Relaxed point defects in Ag3Cu3P2S8 (P1)

Each is one defect in a periodic cell, named by the atoms that it adds and removes. Nearby atoms may have rearranged, and its site needn't be the most stable one. Unless it was free, the lattice is the bulk crystal's, which may come from another functional.

Fe in place of one Ag atom (Ag11Cu12FeP8S32, charge +3, atomic moments summing to 3.7 μB), loosely relaxed in r2SCAN:
64
Lattice="6.2533 -6.3033 7.7084 -6.1558 6.42 7.7004 -6.269 -6.31 7.7058" pbc="T T T"
S -0.869 -1.084 2.183
P -0.059 -0.16 3.854
S -0.879 -0.949 5.553
Ag 0.082 -3.334 5.705
Cu -3.168 -0.886 5.783
S -3.76 -3.134 5.993
S 2.535 -3.141 5.995
S -3.731 3.241 5.952
S -3.761 -6.1 7.702
S 2.494 -6.109 7.687
P -3.147 -4.098 7.716
P 3.131 -4.106 7.72
S -3.679 0.303 7.694
P -3.113 2.313 7.669
S -1.102 -4.026 7.802
S -3.912 3.27 9.329
S -3.967 -3.121 9.362
S 2.297 -3.124 9.359
Cu -3.156 -7.296 9.594
Cu 3.087 -7.259 9.606
Cu 0.045 -3.24 9.599
Cu -3.103 -0.966 9.563
Cu -6.203 3.182 9.63
Cu -6.243 -3.212 9.663
S -7.076 -1.081 9.78
S -0.825 -1.118 9.823
S -0.881 -7.478 9.859
S -0.689 -4.49 11.357
P -6.283 -0.113 11.425
S -6.879 1.849 11.392
S -4.259 -6.706 11.549
S 1.988 -6.662 11.534
P -0.1 -6.461 11.493
S -6.836 -4.413 11.521
Ag -3.196 -4.383 11.52
Ag 3.133 -4.385 11.465
S -4.217 -0.323 11.484
P -0.064 -0.097 11.47
Ag -3.138 1.979 11.463
S -0.874 -7.249 13.224
S -7.083 -0.97 13.184
S -0.886 -0.901 13.18
Ag 0.037 -9.659 13.41
Ag 0.074 -3.278 13.369
Fe -6.268 -3.178 13.419
Cu -3.143 -7.194 13.504
Cu -3.169 -0.881 13.458
Cu -9.378 -0.826 13.484
S -3.922 -3.098 13.709
Ag 0.062 -6.117 15.342
Ag -6.234 -6.18 15.439
S -3.728 -6.041 15.423
S -7.255 -3.846 15.381
Ag -6.166 0.112 15.378
P -3.158 -4.036 15.473
S -1.124 -3.852 15.497
S -1.097 -10.326 15.558
S -3.923 -3.039 17.113
Cu -3.12 -7.267 17.3
Cu -6.172 -3.189 17.267
S -6.888 -4.43 19.052
S -4.251 -6.663 19.224
Ag -3.154 -4.385 19.236
Ag -6.153 -6.181 23.033

Fe in place of one Ag atom (Ag11Cu12FeP8S32, charge -1, atomic moments summing to 2.2 μB), loosely relaxed in r2SCAN:
64
Lattice="6.2533 -6.3033 7.7084 -6.1558 6.42 7.7004 -6.269 -6.31 7.7058" pbc="T T T"
S -0.9 -1.102 2.09
P -0.063 -0.093 3.784
S -0.892 -0.965 5.473
Ag 0.099 -3.307 5.739
Cu -3.167 -0.858 5.765
S -3.75 -3.132 6.006
S 2.561 -3.147 5.997
S -3.72 3.233 5.983
Ag 0.036 0.056 7.65
S -3.759 -6.105 7.695
S 2.485 -6.085 7.701
P -3.155 -4.108 7.728
P 3.118 -4.1 7.74
S -3.693 0.288 7.691
P -3.067 2.297 7.708
S -1.103 -4.053 7.822
S -3.978 3.274 9.343
S -3.975 -3.144 9.378
S 2.284 -3.122 9.377
Cu -3.191 -7.332 9.607
Cu 3.081 -7.307 9.588
Cu 0.023 -3.22 9.614
Cu -3.133 -0.977 9.563
Cu -6.257 3.202 9.606
S -0.894 -7.48 9.835
Cu -6.259 -3.201 9.768
S -0.831 -1.102 9.814
S -7.067 -1.044 9.778
S -0.691 -4.509 11.377
P -6.279 -0.068 11.431
S -6.863 1.898 11.392
Ag -3.126 2.022 11.413
S 1.979 -6.689 11.513
P -0.11 -6.475 11.478
Ag 3.122 -4.405 11.495
S -4.199 -0.286 11.478
P -0.063 -0.094 11.464
S -4.233 -6.702 11.554
Ag -3.237 -4.345 11.638
S -6.881 -4.291 11.652
S -0.882 -7.292 13.202
S -7.059 -1.044 13.154
S -0.898 -0.872 13.183
Ag 0.035 -9.723 13.434
Ag 0.084 -3.244 13.4
Fe -6.203 -3.109 13.426
Cu -3.153 -7.178 13.507
Cu -9.333 -0.845 13.49
Cu -3.185 -0.844 13.467
S -3.949 -3.023 13.725
Ag 0.059 -6.197 15.315
S -7.113 -3.89 15.305
Ag -6.194 0.034 15.299
S -3.717 -6.061 15.432
P -3.159 -4.047 15.438
S -1.106 -3.921 15.49
S -1.107 -10.29 15.61
S -3.895 -3.076 17.122
Cu -6.163 -3.159 17.193
Cu -3.116 -7.265 17.336
S -6.855 -4.429 19.015
S -4.243 -6.664 19.247
Ag -3.136 -4.383 19.241
Ag -6.169 -6.186 23.044

Fe in place of one Ag atom (Ag11Cu12FeP8S32, charge -3, atomic moments summing to 3.7 μB), loosely relaxed in r2SCAN:
64
Lattice="6.2533 -6.3033 7.7084 -6.1558 6.42 7.7004 -6.269 -6.31 7.7058" pbc="T T T"
Ag -2.904 1.73 3.62
P 0.027 -0.102 3.751
Ag 0.051 -3.145 5.468
S -0.756 -0.743 5.596
Cu -3.033 -0.703 5.655
S -3.627 -2.9 5.919
S -3.688 3.001 5.899
S 2.544 -3.11 5.969
S 2.261 -6.008 7.64
P -3.045 -4.03 7.627
P 3.091 -4.104 7.701
Ag -6.095 -0.292 7.745
S -3.631 0.221 7.689
P -3.142 2.239 7.725
Ag -0.287 -5.927 7.757
S -0.98 -3.517 7.754
Ag -0.016 0.108 7.852
S -3.894 -2.928 9.277
Cu 2.945 -7.363 9.397
S 2.336 -3.122 9.41
Cu -6.281 3.111 9.384
S -4.003 3.095 9.397
Cu -6.127 -3.22 9.524
Cu -3.282 -7.382 9.708
Cu 0.092 -3.152 9.684
Cu -3.119 -0.823 9.669
S -0.936 -7.396 9.813
S -7.147 -1.147 9.923
S -0.841 -1.031 9.968
Ag -3.138 -4.279 11.227
S -6.872 1.913 11.27
S 2.002 -6.72 11.395
S -0.598 -4.455 11.42
S -6.703 -4.342 11.446
P -0.074 -6.438 11.463
P -6.368 -0.063 11.529
Ag -3.112 1.912 11.51
S -4.289 -0.347 11.607
P -0.048 -0.012 11.573
S -4.097 -6.543 11.658
S -0.845 -7.293 13.174
S -0.87 -0.817 13.318
S -7.232 -0.736 13.276
Ag -6.173 -3.076 13.522
Ag 0.081 -3.148 13.54
Cu -9.51 -0.99 13.476
Cu -3.104 -7.214 13.563
Cu -3.156 -0.838 13.574
Ag 0.201 -9.603 13.679
S -3.672 -3.122 13.688
S -3.783 -6.107 15.429
S -1.097 -4.327 15.413
P -3.13 -4.134 15.399
S -10.355 -0.358 15.435
Fe 0.043 0.044 15.357
S -0.945 -10.645 15.593
S -7.368 -3.875 15.566
S -1.049 -1.239 16.788
S -3.986 -3.152 17.034
Cu -3.164 -7.269 17.332
Cu -6.248 -3.126 17.379
S -6.841 -4.343 19.219
S -4.238 -6.55 19.257
Ag -3.161 -4.203 19.281

Fe in place of one Ag atom (Ag11Cu12FeP8S32, charge -2, atomic moments summing to 2.9 μB), loosely relaxed in r2SCAN:
64
Lattice="6.2533 -6.3033 7.7084 -6.1558 6.42 7.7004 -6.269 -6.31 7.7058" pbc="T T T"
S -0.899 -1.064 2.158
P -0.098 -0.129 3.838
S -0.915 -0.939 5.543
Ag 0.07 -3.298 5.759
Cu -3.192 -0.866 5.77
S -3.775 -3.149 6.005
S 2.52 -3.126 6.053
S -3.724 3.224 6.051
S 2.517 -6.148 7.65
S -3.767 -6.107 7.713
P -3.176 -4.101 7.729
S -3.754 0.242 7.685
S -1.122 -4.067 7.835
P 3.098 -4.138 7.756
P -3.059 2.257 7.788
S -3.972 -3.156 9.386
S 2.274 -3.203 9.411
S -3.997 3.316 9.38
Cu -3.155 -0.994 9.533
Cu 3.053 -7.356 9.563
Cu -3.175 -7.306 9.634
Cu -0.002 -3.225 9.63
Cu -6.233 -3.211 9.698
Cu -6.241 3.236 9.702
S -0.878 -7.476 9.84
S -7.072 -1.073 9.807
S -0.838 -1.093 9.786
S -4.214 -0.016 11.325
S -0.634 -4.493 11.436
P -0.073 -0.106 11.45
P -6.278 -0.036 11.415
S -6.93 1.898 11.444
S 1.971 -6.707 11.511
P -0.107 -6.473 11.488
Ag -3.139 -4.504 11.508
S -6.956 -4.412 11.481
Ag -3.057 2.236 11.475
S -4.282 -6.752 11.588
Ag 3.026 -4.397 11.616
S -4.028 -2.796 13.029
S -7.049 -0.994 13.112
S -0.93 -7.31 13.18
Fe -6.133 -3.206 13.238
S -0.94 -0.853 13.159
Cu -3.231 -0.714 13.302
Ag 0.001 -9.728 13.386
Cu -9.32 -0.865 13.536
Cu -3.197 -7.131 13.576
Ag 0.041 -3.22 13.562
S -6.938 -3.713 15.222
Ag 0.022 -6.264 15.291
Ag -6.169 0.031 15.295
Ag 0.096 0.111 15.321
Ag -6.147 -6.092 15.388
P -3.131 -4.055 15.485
S -1.12 -10.308 15.574
S -3.647 -6.16 15.576
S -1.019 -4.006 15.647
Cu -6.013 -3.127 17.15
S -3.774 -3.14 17.318
Cu -3.11 -7.345 17.427
S -6.824 -4.433 18.948
S -4.272 -6.759 19.29
Ag -3.188 -4.491 19.355

Fe in place of one Ag atom (Ag11Cu12FeP8S32, atomic moments summing to 2.9 μB), loosely relaxed in r2SCAN:
64
Lattice="6.2533 -6.3033 7.7084 -6.1558 6.42 7.7004 -6.269 -6.31 7.7058" pbc="T T T"
S -0.875 -1.078 2.162
P -0.066 -0.135 3.834
S -0.89 -0.949 5.527
Ag 0.089 -3.325 5.723
Cu -3.18 -0.877 5.782
S -3.74 -3.143 5.991
S 2.549 -3.138 5.989
S -3.715 3.222 5.957
S -3.753 -6.107 7.684
S 2.496 -6.095 7.697
P -3.141 -4.111 7.715
P 3.12 -4.104 7.723
S -3.686 0.285 7.702
P -3.103 2.286 7.68
S -1.091 -4.059 7.812
S -3.917 3.264 9.333
S -3.951 -3.139 9.366
S 2.295 -3.119 9.363
Cu -3.179 -7.313 9.595
Cu 3.08 -7.278 9.609
Cu 0.033 -3.21 9.594
Cu -3.104 -0.976 9.571
Cu -6.203 3.205 9.609
Cu -6.227 -3.205 9.671
S -7.068 -1.074 9.77
S -0.814 -1.095 9.814
S -0.889 -7.463 9.852
S -0.691 -4.489 11.36
P -6.273 -0.097 11.419
S -6.86 1.868 11.381
Ag -3.125 1.995 11.448
S -4.258 -6.686 11.536
S 1.975 -6.676 11.533
P -0.113 -6.452 11.491
S -6.846 -4.412 11.517
Ag 3.128 -4.395 11.458
S -4.199 -0.309 11.48
P -0.054 -0.1 11.479
Ag -3.22 -4.322 11.63
S -7.046 -1.055 13.137
S -0.898 -7.25 13.218
S -0.895 -0.898 13.184
Ag 0.04 -9.648 13.43
Ag 0.089 -3.27 13.384
Fe -6.308 -3.21 13.442
Cu -3.176 -7.166 13.498
Cu -9.323 -0.856 13.48
Cu -3.186 -0.876 13.465
S -3.991 -3.057 13.745
Ag 0.047 -6.145 15.34
Ag -6.182 0.036 15.3
Ag -6.231 -6.164 15.405
S -3.717 -6.042 15.435
P -3.165 -4.03 15.447
S -7.25 -3.837 15.409
S -1.116 -3.861 15.496
S -1.103 -10.32 15.567
S -3.914 -3.051 17.117
Cu -3.119 -7.263 17.326
Cu -6.174 -3.161 17.278
S -6.859 -4.436 19.058
S -4.238 -6.663 19.245
Ag -3.138 -4.376 19.217
Ag -6.155 -6.191 23.028

Fe in place of one Ag atom (Ag11Cu12FeP8S32, charge +2, atomic moments summing to 4.6 μB), loosely relaxed in r2SCAN:
64
Lattice="6.2533 -6.3033 7.7084 -6.1558 6.42 7.7004 -6.269 -6.31 7.7058" pbc="T T T"
S -0.868 -1.08 2.179
P -0.055 -0.159 3.852
S -0.886 -0.948 5.547
Ag 0.083 -3.329 5.71
Cu -3.174 -0.881 5.788
S -3.725 3.236 5.949
S -3.754 -3.134 5.993
S 2.541 -3.144 5.992
S -3.757 -6.102 7.705
S 2.495 -6.107 7.691
P -3.15 -4.103 7.715
P 3.126 -4.105 7.72
S -3.682 0.3 7.698
P -3.118 2.307 7.668
S -1.102 -4.031 7.804
S -3.912 3.269 9.328
S -3.965 -3.123 9.361
S 2.299 -3.124 9.361
Cu -3.162 -7.303 9.601
Cu 3.087 -7.255 9.611
Cu 0.041 -3.23 9.596
Cu -3.108 -0.968 9.568
Cu -6.205 3.188 9.623
Cu -6.242 -3.212 9.664
S -7.076 -1.081 9.782
S -0.828 -1.115 9.827
S -0.883 -7.478 9.858
S -0.679 -4.497 11.353
P -6.28 -0.109 11.424
S -6.875 1.85 11.389
S -4.257 -6.706 11.549
S 1.99 -6.663 11.536
P -0.096 -6.466 11.494
S -6.832 -4.417 11.52
Ag -3.191 -4.37 11.538
Ag 3.136 -4.382 11.458
S -4.213 -0.315 11.484
P -0.058 -0.098 11.472
Ag -3.134 1.991 11.457
S -0.879 -7.247 13.224
S -7.083 -0.963 13.182
S -0.89 -0.901 13.179
Ag 0.034 -9.656 13.415
Ag 0.077 -3.273 13.367
Fe -6.274 -3.174 13.424
Cu -3.152 -7.192 13.503
Cu -3.174 -0.872 13.458
Cu -9.379 -0.828 13.487
S -3.917 -3.092 13.71
Ag 0.053 -6.134 15.346
Ag -6.234 -6.195 15.435
S -3.723 -6.038 15.425
S -7.258 -3.856 15.382
Ag -6.171 0.096 15.38
P -3.161 -4.037 15.47
S -1.123 -3.854 15.494
S -1.099 -10.324 15.56
S -3.922 -3.036 17.109
Cu -3.122 -7.268 17.304
Cu -6.174 -3.186 17.261
S -6.878 -4.434 19.048
S -4.248 -6.669 19.227
Ag -3.158 -4.383 19.23
Ag -6.154 -6.182 23.026

Cr in place of one Ag atom (Ag11CrCu12P8S32, charge +3, atomic moments summing to 3.4 μB), relaxed in r2SCAN:
64
Lattice="6.2533 -6.3033 7.7084 -6.1558 6.42 7.7004 -6.269 -6.31 7.7058" pbc="T T T"
S -0.866 -1.101 2.188
P -0.063 -0.176 3.857
S -0.885 -0.929 5.571
Ag 0.074 -3.307 5.729
Cu -3.174 -0.881 5.795
S -3.756 -3.133 5.994
S 2.535 -3.145 5.994
S -3.754 3.238 5.953
S -3.76 -6.106 7.702
S 2.479 -6.097 7.713
P -3.151 -4.106 7.713
P 3.107 -4.095 7.731
S -3.682 0.294 7.708
P -3.174 2.307 7.675
S -1.101 -4.05 7.811
S -3.914 3.27 9.349
S -3.969 -3.119 9.358
S 2.288 -3.106 9.364
Cu -3.161 -7.291 9.607
Cu 3.102 -7.273 9.604
Cu 0.019 -3.214 9.6
Cu -3.096 -0.966 9.578
Cu -6.263 -3.224 9.681
Cu -6.196 3.163 9.674
S -0.884 -7.476 9.847
S -7.077 -1.085 9.782
S -0.812 -1.084 9.784
S -0.679 -4.5 11.352
P -6.272 -0.125 11.425
S -6.884 1.831 11.435
S 1.986 -6.692 11.533
P -0.094 -6.473 11.486
S -6.913 -4.437 11.489
Ag -3.198 -4.383 11.49
Ag 3.061 -4.399 11.457
S -4.211 -0.34 11.498
P -0.045 -0.09 11.451
Ag -3.13 1.967 11.476
S -4.265 -6.698 11.555
S -0.885 -7.252 13.215
S -7.096 -1.035 13.165
S -0.874 -0.881 13.16
Ag 0.029 -9.667 13.42
Ag 0.043 -3.267 13.365
Cr -6.201 -3.243 13.416
Cu -3.146 -7.201 13.506
Cu -9.379 -0.838 13.488
Cu -3.138 -0.805 13.481
S -3.794 -3.061 13.707
Ag 0.063 -6.17 15.335
Ag -6.186 0.074 15.331
Ag -6.215 -6.071 15.42
S -3.71 -6.029 15.411
S -7.315 -3.799 15.404
P -3.104 -4.037 15.457
S -1.065 -3.878 15.531
S -1.109 -10.314 15.564
S -3.904 -3.039 17.083
Cu -3.12 -7.253 17.294
Cu -6.157 -3.197 17.254
S -6.873 -4.419 19.036
S -4.241 -6.659 19.219
Ag -3.169 -4.368 19.226
Ag -6.153 -6.153 23.013

Cr in place of one Ag atom (Ag11CrCu12P8S32, charge +1, atomic moments summing to 3.3 μB), loosely relaxed in r2SCAN:
64
Lattice="6.2533 -6.3033 7.7084 -6.1558 6.42 7.7004 -6.269 -6.31 7.7058" pbc="T T T"
S -0.872 -1.078 2.116
P -0.052 -0.092 3.823
S -0.902 -0.961 5.471
Ag 0.101 -3.341 5.681
Cu -3.179 -0.872 5.798
S 2.59 -3.184 5.974
S -3.754 -3.139 5.958
S -3.685 3.224 5.953
S -3.874 -6.073 7.714
S 2.439 -6.136 7.721
P 3.075 -4.165 7.707
P -3.176 -4.064 7.702
Ag -6.194 -0.003 7.683
Ag 0.026 0.039 7.681
S -3.706 0.294 7.704
P -3.092 2.287 7.695
S -1.129 -3.988 7.801
S -3.972 -3.086 9.349
S 2.324 -3.136 9.343
S -3.91 3.289 9.332
Cu -6.242 -3.218 9.545
Cu -6.182 3.25 9.526
Cu -3.183 -7.265 9.585
Cu 3.086 -7.313 9.604
Cu 0.039 -3.214 9.604
Cu -3.116 -0.905 9.602
S -7.108 -1.117 9.825
S -0.898 -7.422 9.857
S -0.832 -1.096 9.886
S -6.834 1.895 11.312
Ag -3.111 1.908 11.348
S -0.614 -4.454 11.414
S -6.883 -4.448 11.402
Ag -3.146 -4.4 11.421
S -4.258 -6.692 11.546
S 1.981 -6.709 11.541
P -0.092 -6.436 11.507
Ag 3.099 -4.425 11.478
S -4.238 -0.354 11.531
P -6.312 -0.084 11.462
P -0.015 -0.023 11.463
S -0.917 -7.242 13.213
S -7.157 -0.837 13.18
S -0.867 -0.761 13.251
Ag -6.159 -3.166 13.446
Ag 0.022 -9.586 13.498
Cu -3.193 -7.198 13.519
Ag 0.083 -3.107 13.457
Cu -3.154 -0.853 13.522
Cu -9.445 -0.81 13.525
S -3.684 -3.105 13.662
S -3.738 -6.033 15.419
P -3.105 -4.043 15.408
Cr -0.047 0.008 15.403
Ag -6.225 0.11 15.381
S -1.067 -10.54 15.544
S -7.317 -3.954 15.518
S -1.056 -3.999 15.505
S -3.915 -3.051 17.05
Cu -3.137 -7.256 17.3
Cu -6.179 -3.096 17.289
S -6.843 -4.375 19.074
S -4.226 -6.627 19.229
Ag -3.108 -4.332 19.156

Cr in place of one Ag atom (Ag11CrCu12P8S32, charge -1, atomic moments summing to 3.2 μB), loosely relaxed in r2SCAN:
64
Lattice="6.2533 -6.3033 7.7084 -6.1558 6.42 7.7004 -6.269 -6.31 7.7058" pbc="T T T"
S -0.885 -1.132 2.152
P -0.041 -0.096 3.807
S -0.877 -0.91 5.484
Ag 0.165 -3.324 5.591
Cu -3.156 -0.817 5.783
S -3.668 3.07 5.933
S 2.608 -3.14 5.993
S -3.687 -3.032 5.972
S 2.407 -6.077 7.727
Ag -0.134 -5.984 7.713
P -3.029 -4.074 7.695
P 3.113 -4.114 7.732
Ag -6.187 0.01 7.71
Ag 0.027 0.023 7.72
S -3.678 0.226 7.735
P -3.1 2.226 7.719
S -0.968 -3.597 7.785
S -3.921 -3.008 9.327
S 2.364 -3.09 9.383
S -3.91 3.148 9.39
Cu -6.161 -3.193 9.527
Cu -3.226 -7.348 9.568
Cu 3.09 -7.277 9.588
Cu -6.174 3.182 9.572
Cu 0.122 -3.174 9.694
Cu -3.087 -0.891 9.667
S -0.93 -7.388 9.813
S -7.103 -1.109 9.879
S -0.806 -1.059 9.932
Ag -3.193 -4.376 11.313
S -6.878 1.879 11.338
S -0.651 -4.454 11.409
Ag 3.161 -4.497 11.396
S -6.839 -4.437 11.369
S -4.243 -6.687 11.543
S 1.953 -6.714 11.515
P -0.12 -6.431 11.485
P -6.338 -0.087 11.529
P -0.009 -0.01 11.528
Ag -3.079 1.884 11.463
S -4.259 -0.354 11.592
S -0.908 -7.242 13.205
S -7.186 -0.806 13.267
S -0.868 -0.822 13.258
Ag -6.188 -3.155 13.445
Cu -3.18 -7.173 13.519
Ag 0.109 -3.176 13.45
Cu -9.478 -0.939 13.531
Ag 0.131 -9.606 13.556
Cu -3.145 -0.845 13.556
S -3.694 -3.108 13.675
S -3.736 -6.025 15.427
P -3.112 -4.031 15.421
S -10.375 -0.141 15.41
Cr -0.104 -0.044 15.44
S -7.318 -3.965 15.536
S -1.063 -3.983 15.52
S -1.079 -10.492 15.559
S -3.921 -3.038 17.059
Cu -3.122 -7.217 17.322
Cu -6.199 -3.077 17.303
S -6.819 -4.348 19.129
S -4.21 -6.595 19.255
Ag -3.166 -4.257 19.262

Cr in place of one Ag atom (Ag11CrCu12P8S32, charge -3, atomic moments summing to 3.3 μB), loosely relaxed in r2SCAN:
64
Lattice="6.2533 -6.3033 7.7084 -6.1558 6.42 7.7004 -6.269 -6.31 7.7058" pbc="T T T"
S -0.871 -1.213 2.247
P -0.105 -0.12 3.844
S -0.969 -0.967 5.517
Ag 0.068 -3.334 5.667
Cu -3.273 -0.883 5.801
S -3.777 -3.171 5.942
S -4.007 3.104 5.921
S 2.55 -3.117 5.984
Ag 0.014 -0.022 7.618
P -3.018 2.287 7.609
S 2.534 -6.096 7.662
P -3.209 -4.09 7.704
P 3.142 -4.093 7.697
S -3.816 0.287 7.673
S -3.941 -6.01 7.81
S -1.154 -3.98 7.805
S -4.09 3.278 9.202
S -3.988 -3.041 9.31
S 2.333 -3.139 9.351
Cu -3.033 -0.93 9.449
Cu -3.23 -7.369 9.6
Cu 3.105 -7.254 9.598
Cu -6.264 -3.283 9.637
Cu 0.064 -3.225 9.585
S -6.986 -1.141 9.734
Cu -6.295 2.785 9.732
S -0.768 -1.097 9.771
S -0.942 -7.441 9.852
S -0.693 -4.492 11.323
Ag -3.231 -4.428 11.318
Ag -3.163 2.236 11.291
S -3.962 -0.165 11.354
P -0.035 -0.059 11.428
S 1.953 -6.634 11.519
P -0.143 -6.467 11.479
P -6.046 -0.519 11.536
Ag -9.24 1.882 11.518
S -4.29 -6.715 11.562
S -6.814 -4.398 11.554
Ag 3.164 -4.327 11.557
S -6.788 1.496 11.595
S -0.813 -0.889 13.121
Ag -0.013 -9.588 13.325
S -0.875 -7.175 13.268
Cr -5.948 -2.417 13.305
S -3.603 -3.001 13.432
Cu -3.1 -0.785 13.37
Cu -3.162 -7.142 13.508
Ag -0.155 -3.564 13.561
Cu -9.764 -0.909 13.579
S -7.678 -1.286 14.169
Ag -6.036 0.221 15.051
S -5.896 -3.845 15.213
P -3.619 -3.985 15.424
Ag -0.056 -0.07 15.43
S -1.081 -10.383 15.492
S -3.64 -6.131 15.478
Ag -0.064 -5.85 15.511
S -1.391 -3.7 15.605
Cu -6.101 -3.006 17.298
S -3.837 -2.987 17.322
Cu -3.033 -7.275 17.379
S -6.887 -4.405 18.953
S -4.227 -6.635 19.242

Cr in place of one Ag atom (Ag11CrCu12P8S32, charge -2, atomic moments summing to 2.5 μB), loosely relaxed in r2SCAN:
64
Lattice="6.2533 -6.3033 7.7084 -6.1558 6.42 7.7004 -6.269 -6.31 7.7058" pbc="T T T"
S -0.906 -1.102 2.135
P -0.123 -0.183 3.812
S -0.974 -0.961 5.51
Ag 0.059 -3.293 5.753
Cu -3.253 -0.866 5.803
S -3.805 -3.153 6.014
S 2.511 -3.13 6.053
S -3.698 3.213 6.08
S 2.537 -6.155 7.652
S -3.771 -6.109 7.735
P -3.192 -4.101 7.733
S -3.832 0.245 7.704
S -1.136 -4.053 7.822
P 3.11 -4.135 7.751
P -2.999 2.223 7.845
S 2.29 -3.201 9.408
S -3.977 -3.146 9.386
S -4.065 3.279 9.369
Cu -3.17 -0.977 9.533
Cu -3.214 -7.359 9.636
Cu 3.042 -7.342 9.577
Cu 0.01 -3.231 9.609
Cu -6.299 3.183 9.606
Cu -6.246 -3.203 9.696
S -0.914 -7.471 9.847
S -0.856 -1.114 9.79
S -7.063 -1.072 9.851
Ag -3.131 -4.557 11.439
S -6.963 -4.493 11.415
S -0.633 -4.484 11.429
P -0.075 -0.092 11.429
P -6.26 -0.005 11.44
S -4.198 -0.019 11.358
S -6.923 1.916 11.418
S 1.957 -6.685 11.521
P -0.12 -6.464 11.498
Ag -3.065 2.27 11.459
S -4.316 -6.777 11.587
Ag 3.01 -4.363 11.654
Ag -9.414 1.76 11.72
Cr -6.079 -3.089 13.116
S -3.916 -2.869 13.057
S -0.951 -7.291 13.187
S -7.047 -0.894 13.18
S -0.924 -0.823 13.154
Ag -0.033 -9.715 13.327
Cu -3.206 -0.757 13.308
Cu -3.224 -7.12 13.58
Ag 0.079 -3.19 13.551
Cu -9.337 -0.882 13.57
S -6.378 -3.782 15.145
Ag -0.041 -6.16 15.309
Ag 0.097 0.109 15.334
Ag -6.19 -6.281 15.356
Ag -6.131 0.062 15.402
S -1.107 -10.295 15.549
P -3.282 -4.03 15.538
S -1.156 -3.941 15.548
S -3.648 -6.165 15.581
Cu -5.982 -3.008 17.19
Cu -3.096 -7.327 17.433
S -3.734 -3.128 17.425
S -6.829 -4.423 18.885
S -4.281 -6.777 19.29

Cr in place of one Ag atom (Ag11CrCu12P8S32, charge +2, atomic moments summing to 2.5 μB), relaxed in r2SCAN:
64
Lattice="6.2533 -6.3033 7.7084 -6.1558 6.42 7.7004 -6.269 -6.31 7.7058" pbc="T T T"
S -0.866 -1.106 2.181
P -0.064 -0.176 3.848
S -0.888 -0.925 5.562
Ag 0.071 -3.3 5.733
Cu -3.18 -0.88 5.798
S -3.754 -3.134 5.992
S 2.539 -3.147 5.989
S -3.741 3.239 5.953
S -3.763 -6.103 7.702
S 2.489 -6.097 7.716
P -3.155 -4.104 7.712
P 3.108 -4.1 7.727
S -3.675 0.296 7.714
P -3.158 2.3 7.672
S -1.105 -4.042 7.812
S -3.898 3.268 9.347
S -3.974 -3.125 9.36
S 2.287 -3.107 9.357
Cu -3.168 -7.288 9.608
Cu 3.101 -7.283 9.614
Cu 0.017 -3.21 9.603
Cu -3.092 -0.978 9.582
Cu -6.272 -3.222 9.683
Cu -6.176 3.17 9.657
S -0.885 -7.472 9.846
S -7.08 -1.083 9.786
S -0.806 -1.087 9.785
S -0.672 -4.502 11.36
P -6.274 -0.118 11.425
S -6.873 1.838 11.42
S -4.263 -6.688 11.549
S 1.982 -6.703 11.537
P -0.1 -6.472 11.49
S -6.927 -4.446 11.48
Ag -3.193 -4.363 11.508
Ag 3.033 -4.398 11.455
S -4.211 -0.345 11.493
P -0.041 -0.09 11.454
Ag -3.132 1.967 11.481
S -0.898 -7.258 13.215
S -7.095 -1.024 13.164
S -0.875 -0.878 13.162
Ag 0.024 -9.661 13.414
Cr -6.194 -3.251 13.399
Ag 0.051 -3.263 13.379
Cu -3.165 -7.197 13.505
Cu -9.377 -0.835 13.491
Cu -3.148 -0.802 13.476
S -3.795 -3.059 13.717
Ag 0.061 -6.178 15.328
Ag -6.182 0.083 15.337
Ag -6.218 -6.099 15.421
S -3.712 -6.032 15.415
S -7.3 -3.807 15.401
P -3.109 -4.044 15.463
S -1.07 -3.885 15.531
S -1.106 -10.314 15.56
S -3.905 -3.039 17.086
Cu -3.129 -7.257 17.298
Cu -6.16 -3.19 17.256
S -6.866 -4.425 19.032
S -4.234 -6.649 19.222
Ag -3.16 -4.349 19.223
Ag -6.159 -6.168 23.024
